Relaxed crystal structures

Cd3PCl3 (P-3m1), relaxed in HSEsol:
{"group": "P-3m1", "cell": {"a": 7.616, "c": 7.09}, "sites": [["Cd", "1a", 0, 0, 0], ["Cd", "2d", "1/3", "2/3", 0.0094], ["Cd", "3f", 0.5, 0, 0.5], ["P", "2d", "1/3", "2/3", 0.3542], ["Cl", "6i", 0.1707, 0.8293, 0.807]]}

CdI2 (P-3m1), relaxed in HSEsol:
{"group": "P-3m1", "cell": {"a": 4.227, "c": 7.061}, "sites": [["Cd", "1a", 0, 0, 0], ["I", "2d", "1/3", "2/3", 0.2394]]}

CdBr2 (P-3m1), relaxed in HSEsol:
{"group": "P-3m1", "cell": {"a": 3.968, "c": 6.619}, "sites": [["Cd", "1a", 0, 0, 0], ["Br", "2d", "1/3", "2/3", 0.2327]]}

CdCl2 (P-3m1), relaxed in HSEsol:
{"group": "P-3m1", "cell": {"a": 3.824, "c": 6.279}, "sites": [["Cd", "1a", 0, 0, 0], ["Cl", "2d", "1/3", "2/3", 0.2247]]}

CdBrCl (P-3m1), relaxed in HSEsol:
{"group": "P-3m1", "cell": {"a": 3.897, "c": 12.859}, "sites": [["Cd", "2c", 0, 0, 0.2402], ["Br", "2d", "1/3", "2/3", 0.3624], ["Cl", "2d", "1/3", "2/3", 0.867]]}

Cd2ICl3 (P-3m1), relaxed in HSEsol:
{"group": "P-3m1", "cell": {"a": 7.824, "c": 6.713}, "sites": [["Cd", "1a", 0, 0, 0], ["Cd", "3e", 0.5, 0, 0], ["I", "2d", "1/3", "2/3", 0.2712], ["Cl", "6i", 0.8338, 0.1662, 0.2045]]}

CsCd2Cl5 (P-3m1), relaxed in HSEsol:
{"group": "P-3m1", "cell": {"a": 7.474, "c": 18.799}, "sites": [["Cd", "3e", 0.5, 0, 0], ["Cd", "2c", 0, 0, 0.1576], ["Cd", "2c", 0, 0, 0.3285], ["Cd", "1b", 0, 0, 0.5], ["Cs", "2d", "1/3", "2/3", 0.7465], ["Cs", "2d", "1/3", "2/3", 0.4142], ["Cl", "2d", "1/3", "2/3", 0.0755], ["Cl", "6i", 0.8286, 0.1714, 0.0805], ["Cl", "6i", 0.1576, 0.8424, 0.2426], ["Cl", "6i", 0.8403, 0.1597, 0.4148]]}

Cd4Br3Cl5 (P-3m1), relaxed in HSEsol:
{"group": "P-3m1", "cell": {"a": 15.513, "c": 6.53}, "sites": [["Cd", "1a", 0, 0, 0], ["Cd", "3e", 0.5, 0, 0], ["Cd", "6g", 0.248, 0, 0], ["Cd", "6i", 0.2504, 0.7496, 0.0102], ["Cl", "2d", "1/3", "2/3", 0.2246], ["Cl", "6i", 0.0824, 0.9176, 0.2141], ["Cl", "6i", 0.5849, 0.4151, 0.2052], ["Cl", "6i", 0.8325, 0.1675, 0.2081], ["Br", "12j", 0.3338, 0.4143, 0.2443]]}

TlCd2Cl5 (P-3m1), relaxed in HSEsol:
{"group": "P-3m1", "cell": {"a": 7.422, "c": 18.781}, "sites": [["Cd", "3e", 0.5, 0, 0], ["Cd", "2c", 0, 0, 0.155], ["Cd", "2c", 0, 0, 0.3282], ["Cd", "1b", 0, 0, 0.5], ["Tl", "2d", "1/3", "2/3", 0.7056], ["Tl", "2d", "1/3", "2/3", 0.3601], ["Cl", "2d", "1/3", "2/3", 0.0763], ["Cl", "6i", 0.8284, 0.1716, 0.0812], ["Cl", "6i", 0.1596, 0.8404, 0.2431], ["Cl", "6i", 0.8398, 0.1602, 0.4126]]}

Cd4Br3Cl5 (Pm), relaxed in HSEsol:
{"group": "Pm", "cell": {"a": 13.415, "b": 3.886, "c": 8.028, "beta": 125.1}, "sites": [["Cd", "1a", 0, 0, 0], ["Cd", "1b", 0.2528, 0.5, 0.0082], ["Cd", "1a", 0.4994, 0, 0.0051], ["Cd", "1b", 0.7475, 0.5, -0.0028], ["Br", "1a", 0.2492, 0, 0.2463], ["Br", "1a", 0.7489, 0, 0.2395], ["Cl", "1b", 0.4913, 0.5, 0.2184], ["Cl", "1b", 0.9871, 0.5, 0.208], ["Br", "1a", 0.7496, 0, 0.7578], ["Cl", "1a", 0.2614, 0, 0.7957], ["Cl", "1b", 0.0143, 0.5, 0.7914], ["Cl", "1b", 0.5074, 0.5, 0.7918]]}

Cd4Br3Cl5 (R3m), relaxed in HSEsol:
{"group": "R3m", "cell": {"a": 7.748, "c": 19.127}, "sites": [["Cd", "9b", 0.5012, 0.4988, 0], ["Cd", "3a", 0, 0, 0.5019], ["Cl", "3a", 0, 0, 0.2616], ["Cl", "3a", 0, 0, 0.7403], ["Br", "9b", 0.1683, 0.8317, 0.0835], ["Cl", "9b", 0.8204, 0.1796, 0.9207]]}
